Relaxed structures from a DFT study of gaseous RuH2(CO)4; name: tetracarbonyldihydridoruthenium

They can include metastable forms and fragments. An ion may have rearranged or come apart. Learned potentials proposed many of the starting structures.

The cation of RuH2(CO)4 (4 C, 2 H, 4 O and 1 Ru atoms, charge +1, doublet), relaxed in ωB97X-D3(BJ):
11
pbc="F F F"
Ru 0.039 -0.178 0.055
H -0.369 1.422 -0.867
H -0.306 1.674 -0.109
C -1.883 -0.62 0.365
O -2.961 -0.873 0.542
C 2.008 0.055 -0.187
O 3.114 0.181 -0.322
C -0.081 -0.985 -1.77
O -0.146 -1.453 -2.787
C 0.236 0.27 1.994
O 0.348 0.507 3.085

The anion of RuH2(CO)4 (4 C, 2 H, 4 O and 1 Ru atoms, charge -1, doublet), relaxed in ωB97X-D3(BJ):
11
pbc="F F F"
Ru 0.032 0.127 -0.122
H -0.455 0.896 -1.5
H -0.307 1.602 0.496
C -2.094 -0.177 0.098
O -2.933 0.481 0.603
C 1.756 0.847 -0.463
O 2.753 1.385 -0.651
C 0.214 -1.514 -1.149
O 0.336 -2.448 -1.802
C 0.284 -0.457 1.692
O 0.415 -0.744 2.796
